Relaxed structures: amorphous Al0.5Sr0.5O0.91N0.23 on GaN

The learned potential PET-MAD made the insulator by melting and quenching. DFT then relaxed each cell, the stacks only partly.

A periodic stack with two interfaces, and hydrogen caps where the channel is cut (Al28Ga120H18N134O58Sr28), relaxed in r2SCAN:
386
Lattice="9.5674 5.5237 0 -9.5674 5.5237 0 0 0 49.6826" pbc="T T T"
Ga -1.682 2.759 0
Ga 6.354 5.579 0.032
Ga 0.027 0.018 0.304
Ga -3.175 5.513 0.341
Ga 4.748 8.242 0.373
N 1.597 4.596 0.541
N -6.348 7.324 0.53
N -7.939 4.591 0.575
N -1.555 4.608 0.629
N 4.792 4.598 0.616
N 7.961 4.63 0.624
N -3.161 7.381 0.599
N 0.026 7.394 0.62
N -0.051 1.867 0.655
N -4.785 4.623 0.721
N 3.114 7.294 0.7
N 6.39 7.349 0.783
Ga 1.603 4.609 2.513
Ga -6.373 7.358 2.516
Ga 0.014 7.368 2.547
Ga -0.002 1.864 2.612
Ga -1.564 4.598 2.61
Ga 4.77 4.608 2.557
Ga 7.957 4.6 2.609
Ga 3.146 7.332 2.603
Ga -3.189 7.394 2.597
Ga 1.621 10.106 2.573
Ga -4.8 4.615 2.664
Ga 6.394 7.354 2.671
N 0 0 3.237
N -4.784 2.762 3.237
N -1.595 2.762 3.237
N 1.595 2.762 3.237
N 4.784 2.762 3.237
N -6.378 5.524 3.237
N -3.189 5.524 3.237
N 0 5.524 3.237
N 3.189 5.524 3.237
N 6.378 5.524 3.237
N -1.595 8.286 3.237
N 1.595 8.286 3.237
Ga 0 0 5.194
Ga -4.784 2.762 5.194
Ga -1.595 2.762 5.194
Ga 1.595 2.762 5.194
Ga 4.784 2.762 5.194
Ga -6.378 5.524 5.194
Ga -3.189 5.524 5.194
Ga 0 5.524 5.194
Ga 3.189 5.524 5.194
Ga 6.378 5.524 5.194
Ga -1.595 8.286 5.194
Ga 1.595 8.286 5.194
N -3.189 1.841 5.835
N 0 1.841 5.835
N 3.189 1.841 5.835
N -7.973 4.603 5.835
N -4.784 4.603 5.835
N -1.595 4.603 5.835
N 1.595 4.603 5.835
N 4.784 4.603 5.835
N 7.973 4.603 5.835
N -3.189 7.365 5.835
N 0 7.365 5.835
N 3.189 7.365 5.835
Ga -3.189 1.841 7.792
Ga 0 1.841 7.792
Ga 3.189 1.841 7.792
Ga -7.973 4.603 7.792
Ga -4.784 4.603 7.792
Ga -1.595 4.603 7.792
Ga 1.595 4.603 7.792
Ga 4.784 4.603 7.792
Ga 7.973 4.603 7.792
Ga -3.189 7.365 7.792
Ga 0 7.365 7.792
Ga 3.189 7.365 7.792
N 0 0 8.432
N -4.784 2.762 8.432
N -1.595 2.762 8.432
N 1.595 2.762 8.432
N 4.784 2.762 8.432
N -6.378 5.524 8.432
N -3.189 5.524 8.432
N 0 5.524 8.432
N 3.189 5.524 8.432
N 6.378 5.524 8.432
N -1.595 8.286 8.432
N 1.595 8.286 8.432
Ga 0 0 10.389
Ga -4.784 2.762 10.389
Ga -1.595 2.762 10.389
Ga 1.595 2.762 10.389
Ga 4.784 2.762 10.389
Ga -6.378 5.524 10.389
Ga -3.189 5.524 10.389
Ga 0 5.524 10.389
Ga 3.189 5.524 10.389
Ga 6.378 5.524 10.389
Ga -1.595 8.286 10.389
Ga 1.595 8.286 10.389
N -3.189 1.841 11.029
N 0 1.841 11.029
N 3.189 1.841 11.029
N -7.973 4.603 11.029
N -4.784 4.603 11.029
N -1.595 4.603 11.029
N 1.595 4.603 11.029
N 4.784 4.603 11.029
N 7.973 4.603 11.029
N -3.189 7.365 11.029
N 0 7.365 11.029
N 3.189 7.365 11.029
H -3.189 1.841 12.049
H 0 1.841 12.049
H 3.189 1.841 12.049
H -7.973 4.603 12.049
H -1.595 4.603 12.049
H 4.784 4.603 12.049
H -3.189 7.365 12.049
H 0 7.365 12.049
H 3.189 7.365 12.049
H -3.189 1.841 16.009
H 0 1.841 16.009
H 3.189 1.841 16.009
H -7.973 4.603 16.009
H -1.595 4.603 16.009
H 4.784 4.603 16.009
H -3.189 7.365 16.009
H 0 7.365 16.009
H 3.189 7.365 16.009
N -3.189 1.841 17.029
N 0 1.841 17.029
N 3.189 1.841 17.029
N -7.973 4.603 17.029
N -4.784 4.603 17.029
N -1.595 4.603 17.029
N 1.595 4.603 17.029
N 4.784 4.603 17.029
N 7.973 4.603 17.029
N -3.189 7.365 17.029
N 0 7.365 17.029
N 3.189 7.365 17.029
Ga 0 0 17.669
Ga -4.784 2.762 17.669
Ga -1.595 2.762 17.669
Ga 1.595 2.762 17.669
Ga 4.784 2.762 17.669
Ga -6.378 5.524 17.669
Ga -3.189 5.524 17.669
Ga 0 5.524 17.669
Ga 3.189 5.524 17.669
Ga 6.378 5.524 17.669
Ga -1.595 8.286 17.669
Ga 1.595 8.286 17.669
N 0 0 19.626
N -4.784 2.762 19.626
N -1.595 2.762 19.626
N 1.595 2.762 19.626
N 4.784 2.762 19.626
N -6.378 5.524 19.626
N -3.189 5.524 19.626
N 0 5.524 19.626
N 3.189 5.524 19.626
N 6.378 5.524 19.626
N -1.595 8.286 19.626
N 1.595 8.286 19.626
Ga -3.189 1.841 20.266
Ga 0 1.841 20.266
Ga 3.189 1.841 20.266
Ga -7.973 4.603 20.266
Ga -4.784 4.603 20.266
Ga -1.595 4.603 20.266
Ga 1.595 4.603 20.266
Ga 4.784 4.603 20.266
Ga 7.973 4.603 20.266
Ga -3.189 7.365 20.266
Ga 0 7.365 20.266
Ga 3.189 7.365 20.266
N -3.189 1.841 22.223
N 0 1.841 22.223
N 3.189 1.841 22.223
N -7.973 4.603 22.223
N -4.784 4.603 22.223
N -1.595 4.603 22.223
N 1.595 4.603 22.223
N 4.784 4.603 22.223
N 7.973 4.603 22.223
N -3.189 7.365 22.223
N 0 7.365 22.223
N 3.189 7.365 22.223
Ga 0 0 22.863
Ga -4.784 2.762 22.863
Ga -1.595 2.762 22.863
Ga 1.595 2.762 22.863
Ga 4.784 2.762 22.863
Ga -6.378 5.524 22.863
Ga -3.189 5.524 22.863
Ga 0 5.524 22.863
Ga 3.189 5.524 22.863
Ga 6.378 5.524 22.863
Ga -1.595 8.286 22.863
Ga 1.595 8.286 22.863
N 0 0 24.82
N -4.784 2.762 24.82
N -1.595 2.762 24.82
N 1.595 2.762 24.82
N 4.784 2.762 24.82
N -6.378 5.524 24.82
N -3.189 5.524 24.82
N 0 5.524 24.82
N 3.189 5.524 24.82
N 6.378 5.524 24.82
N -1.595 8.286 24.82
N 1.595 8.286 24.82
Ga -0.001 1.838 25.414
Ga -7.962 4.603 25.443
Ga -4.777 4.611 25.447
Ga 6.376 7.357 25.446
Ga -1.588 4.615 25.49
Ga 1.581 4.621 25.466
Ga 4.779 4.603 25.475
Ga -6.371 7.367 25.474
Ga -3.182 7.372 25.508
Ga -0.007 7.369 25.49
Ga 3.187 7.362 25.468
Ga -1.608 10.113 25.495
N -0.007 1.83 27.328
N 3.186 1.864 27.443
N -7.929 4.618 27.368
N -4.756 4.616 27.383
N 4.754 4.614 27.429
N 1.546 4.651 27.413
N 6.365 7.35 27.396
N -0.003 7.402 27.409
N 3.207 7.358 27.44
N -1.588 4.615 27.478
N 7.923 4.593 27.472
N -3.185 7.373 27.469
Ga 1.563 2.785 27.929
Ga 0.011 11.012 27.944
Ga -1.587 2.742 27.954
Ga -4.779 2.784 27.979
Ga -6.353 5.536 28.05
Ga 1.603 8.314 28.029
Ga 4.791 2.766 28.123
Ga -3.19 5.54 28.072
Ga 3.147 5.518 28.052
Ga 6.33 5.521 28.071
Ga -0.026 5.616 28.194
Ga -1.582 8.285 28.268
O 0.156 0.093 29.743
O 1.147 2.936 29.748
O -1.607 2.302 29.79
O -4.44 2.956 29.841
O -5.98 5.435 29.846
O 1.672 8.387 29.838
O 4.849 3.016 29.925
O 2.996 5.191 29.942
O -3.194 5.495 30.035
O 5.927 5.727 30.028
N -1.424 8.118 30.126
N 0.008 5.765 30.153
Al 0 1.715 30.383
Al -3.194 1.909 30.562
Al 1.379 4.542 30.561
Al -4.655 4.551 30.599
Al 4.543 4.574 30.663
Al 0.344 7.688 30.716
Al -1.798 6.415 30.803
Sr -7.716 4.769 31.369
Sr 7.94 4.706 31.75
O 0.189 1.3 32.011
Sr -4.48 7.321 32.117
O -2.905 2.274 32.172
O 1.337 4.181 32.218
O -5.176 4.641 32.264
O 4.439 4.261 32.351
N 0.574 8.277 32.488
N -2.06 6.475 32.627
Sr -1.076 3.963 32.749
Sr 2.485 5.975 33.373
Sr 1.68 2.188 33.644
Al -0.604 7.21 33.566
O 6.964 4.815 33.87
Al -5.488 4.616 34.045
Al 0.89 9.273 34.222
O -5.54 6.381 34.326
Sr -3.003 1.745 34.436
O 0.188 5.805 34.427
N 2.642 9.086 34.717
N -9.164 5.493 34.773
O 4.288 6.595 34.919
N -0.54 2.964 34.955
Sr 4.802 4.243 34.962
N -0.642 8.409 35.01
Al -1.313 10.137 35.027
O 2.288 4.018 35.246
O -4.396 3.845 35.304
Sr -2.936 6.44 35.416
Al 0.528 4.366 35.515
Al 3.877 8.089 35.685
Al -0.356 1.385 35.867
O 7.756 5.895 36.216
Sr -7.181 5.74 36.479
O -3.621 8.459 36.62
Sr 0.969 7.332 36.73
O 0.512 5.012 37.162
O 0.588 1.609 37.334
O 3.491 7.847 37.411
O -3.141 5.95 37.755
Sr 2.562 3.857 37.989
O -5.714 7.106 38.105
Al -3.956 7.512 38.08
Sr 7.007 4.745 38.176
Sr -4.798 4.35 38.279
O 4.571 5.319 38.484
Sr -1.221 4.931 38.78
O 0.506 8.2 38.779
O -7.201 4.969 38.9
Al 0.073 1.581 39.049
Al 3.896 6.861 38.977
O -1.376 2.525 39.426
O 9.184 5.437 39.462
O -3.353 8.337 39.482
Al -6.579 6.542 39.621
O 5.16 7.994 39.633
Al 0.887 9.724 39.594
O 1.609 2.172 39.77
N 2.638 6.539 40.365
Al 0.869 7.325 40.375
Al -2.818 2.478 40.538
O -0.472 6.193 40.609
Sr 5.23 4.601 40.872
N -5.551 6.197 41.041
O -2.732 4.071 41.297
N 0.995 9.004 41.289
Sr -5.956 3.698 41.44
Sr -3.112 6.762 41.356
O 6.62 6.552 41.526
Sr 8.663 5.211 41.982
Sr -0.345 4.269 42.085
Al 2.781 6.067 42.224
O 0.081 1.908 42.545
Sr 2.657 2.134 42.583
O -3.02 8.956 42.759
N 3.79 4.592 42.863
O 1.232 5.843 43.127
O 3.388 7.498 43.194
Sr 0.981 8.305 43.687
Al 5.133 3.7 43.812
Sr 5.703 6.994 43.852
Al 0.041 1.547 44.245
O 0.313 10.834 44.391
O -5.015 7.625 44.478
O 1.278 2.674 44.919
Sr 2.626 5.27 45.009
O -1.503 1.794 45.159
N 5.598 4.638 45.382
O -0.558 7.613 45.468
Sr -2.988 7.543 45.848
Sr 8.175 4.965 46.008
O 4.82 8.196 45.963
Sr -6.623 7.094 46.286
Sr -0.312 3.551 46.539
Al 5.024 4.617 47.088
Al 0.064 7.507 47.088
Al 5.963 7.593 47.233
Al 3.501 8.789 47.176
N 1.757 8.177 47.563
O -6.077 5.034 47.707
O 3.458 5.219 47.676
O 1.307 2.393 47.849
O -0.16 5.819 47.756
O 6.239 5.821 47.836
O -4.514 8.44 47.752
O -1.303 8.483 47.828
O -2.157 2.839 47.91
O 4.661 8.081 48.304
Ga -6.334 5.467 49.502
Ga 3.203 5.512 49.482
Ga 1.633 8.241 49.467
Ga 1.582 2.737 49.571
Ga 4.802 2.777 49.576
Ga 0.024 5.578 49.572
Ga -1.544 8.311 49.616

A periodic stack with two interfaces, and hydrogen caps where the channel is cut (Al28Ga120H18N134O58Sr28), relaxed in r2SCAN:
386
Lattice="9.5674 5.5237 0 -9.5674 5.5237 0 0 0 49.6821" pbc="T T T"
Ga 3.231 5.583 0.038
Ga 1.593 8.277 0.004
Ga 0.021 5.52 0.071
Ga -3.199 5.556 0.069
Ga -1.581 8.295 0.104
Ga -4.815 2.829 0.214
N -0.031 1.841 0.485
N 3.185 1.881 0.627
N -7.984 4.621 0.604
N -1.589 4.599 0.609
N 4.799 4.613 0.607
N 8.011 4.628 0.62
N -3.215 1.861 0.66
N 1.628 4.628 0.651
N -4.819 4.672 0.708
N -3.195 7.406 0.653
N 0 7.355 0.686
N 3.181 7.389 0.71
Ga -0.006 1.833 2.503
Ga -3.182 1.838 2.598
Ga 3.189 1.848 2.568
Ga -7.981 4.613 2.555
Ga -4.796 4.622 2.63
Ga -1.593 4.594 2.58
Ga 1.603 4.599 2.593
Ga 4.79 4.601 2.567
Ga 7.987 4.618 2.567
Ga -3.196 7.376 2.598
Ga 0.003 7.365 2.617
Ga 3.18 7.364 2.634
N 0 0 3.237
N -4.784 2.762 3.237
N -1.595 2.762 3.237
N 1.595 2.762 3.237
N 4.784 2.762 3.237
N -6.378 5.524 3.237
N -3.189 5.524 3.237
N 0 5.524 3.237
N 3.189 5.524 3.237
N 6.378 5.524 3.237
N -1.595 8.286 3.237
N 1.595 8.286 3.237
Ga 0 0 5.194
Ga -4.784 2.762 5.194
Ga -1.595 2.762 5.194
Ga 1.595 2.762 5.194
Ga 4.784 2.762 5.194
Ga -6.378 5.524 5.194
Ga -3.189 5.524 5.194
Ga 0 5.524 5.194
Ga 3.189 5.524 5.194
Ga 6.378 5.524 5.194
Ga -1.595 8.286 5.194
Ga 1.595 8.286 5.194
N -3.189 1.841 5.835
N 0 1.841 5.835
N 3.189 1.841 5.835
N -7.973 4.603 5.835
N -4.784 4.603 5.835
N -1.595 4.603 5.835
N 1.595 4.603 5.835
N 4.784 4.603 5.835
N 7.973 4.603 5.835
N -3.189 7.365 5.835
N 0 7.365 5.835
N 3.189 7.365 5.835
Ga -3.189 1.841 7.792
Ga 0 1.841 7.792
Ga 3.189 1.841 7.792
Ga -7.973 4.603 7.792
Ga -4.784 4.603 7.792
Ga -1.595 4.603 7.792
Ga 1.595 4.603 7.792
Ga 4.784 4.603 7.792
Ga 7.973 4.603 7.792
Ga -3.189 7.365 7.792
Ga 0 7.365 7.792
Ga 3.189 7.365 7.792
N 0 0 8.432
N -4.784 2.762 8.432
N -1.595 2.762 8.432
N 1.595 2.762 8.432
N 4.784 2.762 8.432
N -6.378 5.524 8.432
N -3.189 5.524 8.432
N 0 5.524 8.432
N 3.189 5.524 8.432
N 6.378 5.524 8.432
N -1.595 8.286 8.432
N 1.595 8.286 8.432
Ga 0 0 10.389
Ga -4.784 2.762 10.389
Ga -1.595 2.762 10.389
Ga 1.595 2.762 10.389
Ga 4.784 2.762 10.389
Ga -6.378 5.524 10.389
Ga -3.189 5.524 10.389
Ga 0 5.524 10.389
Ga 3.189 5.524 10.389
Ga 6.378 5.524 10.389
Ga -1.595 8.286 10.389
Ga 1.595 8.286 10.389
N -3.189 1.841 11.029
N 0 1.841 11.029
N 3.189 1.841 11.029
N -7.973 4.603 11.029
N -4.784 4.603 11.029
N -1.595 4.603 11.029
N 1.595 4.603 11.029
N 4.784 4.603 11.029
N 7.973 4.603 11.029
N -3.189 7.365 11.029
N 0 7.365 11.029
N 3.189 7.365 11.029
H -3.189 1.841 12.049
H 0 1.841 12.049
H 3.189 1.841 12.049
H -7.973 4.603 12.049
H -1.595 4.603 12.049
H 4.784 4.603 12.049
H -3.189 7.365 12.049
H 0 7.365 12.049
H 3.189 7.365 12.049
H -3.189 1.841 16.009
H 0 1.841 16.009
H 3.189 1.841 16.009
H -7.973 4.603 16.009
H -1.595 4.603 16.009
H 4.784 4.603 16.009
H -3.189 7.365 16.009
H 0 7.365 16.009
H 3.189 7.365 16.009
N -3.189 1.841 17.029
N 0 1.841 17.029
N 3.189 1.841 17.029
N -7.973 4.603 17.029
N -4.784 4.603 17.029
N -1.595 4.603 17.029
N 1.595 4.603 17.029
N 4.784 4.603 17.029
N 7.973 4.603 17.029
N -3.189 7.365 17.029
N 0 7.365 17.029
N 3.189 7.365 17.029
Ga 0 0 17.669
Ga -4.784 2.762 17.669
Ga -1.595 2.762 17.669
Ga 1.595 2.762 17.669
Ga 4.784 2.762 17.669
Ga -6.378 5.524 17.669
Ga -3.189 5.524 17.669
Ga 0 5.524 17.669
Ga 3.189 5.524 17.669
Ga 6.378 5.524 17.669
Ga -1.595 8.286 17.669
Ga 1.595 8.286 17.669
N 0 0 19.626
N -4.784 2.762 19.626
N -1.595 2.762 19.626
N 1.595 2.762 19.626
N 4.784 2.762 19.626
N -6.378 5.524 19.626
N -3.189 5.524 19.626
N 0 5.524 19.626
N 3.189 5.524 19.626
N 6.378 5.524 19.626
N -1.595 8.286 19.626
N 1.595 8.286 19.626
Ga -3.189 1.841 20.266
Ga 0 1.841 20.266
Ga 3.189 1.841 20.266
Ga -7.973 4.603 20.266
Ga -4.784 4.603 20.266
Ga -1.595 4.603 20.266
Ga 1.595 4.603 20.266
Ga 4.784 4.603 20.266
Ga 7.973 4.603 20.266
Ga -3.189 7.365 20.266
Ga 0 7.365 20.266
Ga 3.189 7.365 20.266
N -3.189 1.841 22.223
N 0 1.841 22.223
N 3.189 1.841 22.223
N -7.973 4.603 22.223
N -4.784 4.603 22.223
N -1.595 4.603 22.223
N 1.595 4.603 22.223
N 4.784 4.603 22.223
N 7.973 4.603 22.223
N -3.189 7.365 22.223
N 0 7.365 22.223
N 3.189 7.365 22.223
Ga 0 0 22.863
Ga -4.784 2.762 22.863
Ga -1.595 2.762 22.863
Ga 1.595 2.762 22.863
Ga 4.784 2.762 22.863
Ga -6.378 5.524 22.863
Ga -3.189 5.524 22.863
Ga 0 5.524 22.863
Ga 3.189 5.524 22.863
Ga 6.378 5.524 22.863
Ga -1.595 8.286 22.863
Ga 1.595 8.286 22.863
N 0 0 24.82
N -4.784 2.762 24.82
N -1.595 2.762 24.82
N 1.595 2.762 24.82
N 4.784 2.762 24.82
N -6.378 5.524 24.82
N -3.189 5.524 24.82
N 0 5.524 24.82
N 3.189 5.524 24.82
N 6.378 5.524 24.82
N -1.595 8.286 24.82
N 1.595 8.286 24.82
Ga 3.141 1.816 25.435
Ga 4.768 4.627 25.384
Ga -3.146 7.336 25.428
Ga 0.004 1.841 25.491
Ga -3.194 1.875 25.456
Ga -4.788 4.602 25.506
Ga -1.587 4.604 25.467
Ga 1.583 4.594 25.502
Ga 0.02 7.359 25.491
Ga 3.182 7.378 25.49
Ga -1.567 10.118 25.458
Ga 1.594 10.11 25.518
N 0.023 1.83 27.416
N 3.16 1.832 27.411
N -3.199 1.851 27.44
N -1.584 4.59 27.381
N 4.785 4.586 27.404
N -3.156 7.327 27.421
N 0.005 7.345 27.411
N 3.192 7.353 27.396
N -4.784 4.6 27.452
N 1.583 4.569 27.465
Ga -4.773 8.227 27.547
N -1.584 10.117 27.453
N 1.594 10.095 27.459
Ga 6.388 5.533 27.761
Ga -1.559 2.753 28.063
Ga -9.54 5.527 28.147
Ga -6.383 5.485 28.135
Ga -3.167 5.461 28.117
Ga -0.012 5.51 28.069
Ga 3.146 5.544 28.074
Ga -1.559 8.261 28.102
Ga 1.56 2.752 28.203
Ga 1.604 8.255 28.227
Ga 4.746 8.284 28.16
O -1.512 2.896 29.849
O 0.092 0.211 29.94
O -2.996 5.338 29.915
O 3.347 5.475 29.869
O -6.455 5.748 29.934
O -1.448 8.17 29.901
O 4.534 8.218 29.946
O 1.765 2.588 30.044
O -0.209 5.519 29.966
N 1.588 7.888 30.054
Al -0.056 7.263 30.547
Al -1.599 4.482 30.59
Al -7.974 6.378 30.64
Al 3.241 7.16 30.576
Sr 4.099 3.216 30.673
Sr -4.723 4.917 31.567
Sr -1.553 1.27 31.737
O 6.046 5.225 31.764
O -4.413 7.3 32.238
Sr -2.381 8.637 32.174
O -1.567 4.185 32.289
Sr 1.494 4.885 32.252
O -8.113 6.065 32.328
N 3.295 6.815 32.341
O -0.279 7.255 32.292
Al 4.655 5.594 32.787
Sr 1.389 9.03 32.806
O 3.768 4.02 32.929
O -4.873 3.665 33.581
Al -4.92 8.148 33.731
Al 3.754 7.747 33.889
O -1.324 1.046 34.148
Sr -1.073 5.653 34.13
O 4.905 6.381 34.412
O -3.373 8.748 34.38
Sr 1.051 1.677 34.481
O 0.911 4.429 34.525
Sr -2.855 2.835 34.755
O -5.869 7.354 34.928
N 2.345 8.182 34.952
Sr -5.691 4.959 35.568
O -2.953 5.101 35.552
Sr 6.875 5.186 35.577
Sr 2.541 5.788 35.821
O -8.02 5.828 36.433
Sr -2.878 7.489 36.462
Sr 1.101 8.957 37.005
O -1.27 9.36 37.108
Sr 3.042 2.248 37.245
Al -2.946 4.602 37.318
N -2.735 2.742 37.409
O -4.53 5.361 37.839
O -1.789 5.81 37.924
O 1.527 6.65 37.916
Sr -0.652 0.824 37.955
O 3.614 4.956 38.045
N -4.115 8.227 38.433
O 1.053 2.477 38.511
Sr 0.153 4.71 38.62
Al 2.916 6.355 38.936
Al -3.573 2.102 38.956
Al 5.032 4.386 38.971
O 6.279 5.761 39.077
O 4.151 7.583 39.137
Al -4.554 6.609 39.16
Sr -1.726 7.95 39.468
O -6.281 6.437 39.624
Al 1.722 1.637 39.9
O 0.478 0.381 40.214
O 0.965 8.439 40.447
N -3.05 3.175 40.496
Sr -5.582 4.028 40.486
O -3.559 6.098 40.51
O 2.144 5.772 40.573
O -0.718 5.86 40.645
O 4.448 4.335 40.67
Al -2.312 4.935 40.926
Al 0.732 6.797 41.136
O 1.776 2.859 41.173
Al 0.364 9.945 41.205
Al 2.866 4.223 41.365
Sr 6.405 5.438 41.567
O -1.301 9.511 41.592
Sr -0.197 1.823 42.368
Al -3.265 3.056 42.433
O -2.156 4.485 42.656
O -8.498 5.005 42.737
O 0.727 6.939 42.868
O -2.453 1.619 43.038
N -5.029 3.346 43.027
O 3.046 4.366 43.13
Sr 2.94 6.828 43.667
Sr -6.467 5.498 43.873
Sr -0.421 8.901 43.955
Sr -0.372 5.19 44.057
O 0.693 2.888 44.32
Al 2.31 3.516 44.5
Al -4.95 3.305 44.865
O 3.338 2.284 45.331
O 2.097 4.974 45.527
O -4.299 4.822 45.569
O -0.575 7.021 45.625
N 2.774 9.058 45.601
O -2.284 9.465 45.561
N 4.835 7.211 45.8
Sr 4.942 4.689 46.052
Sr -2.989 7.073 46.199
Sr -0.201 2.002 46.427
Al 3.264 7.643 46.918
Al 1.782 9.902 47.021
Al 3.199 1.966 47.121
Al -1.641 9.996 47.115
Al 1.788 4.804 47.249
Al 0.046 7.325 47.217
Al 6.058 7.321 47.213
Al -4.804 4.735 47.255
N 0.084 10.726 47.434
O -2.078 2.743 47.719
N 1.769 3.013 47.706
N -6.42 5.627 47.679
O -4.847 8.206 47.734
N 6.555 5.599 47.754
O 3.169 5.825 47.827
N 1.616 8.175 47.795
O 0.298 5.641 47.87
O -1.398 8.268 47.906
O -4.901 2.98 47.992
O -3.431 5.534 47.967
Ga 0.023 11.013 49.426
Ga -1.673 2.774 49.564
Ga 1.598 2.8 49.591
Ga 4.789 2.777 49.608
Ga 6.406 5.534 49.623
Ga -6.409 5.58 49.645
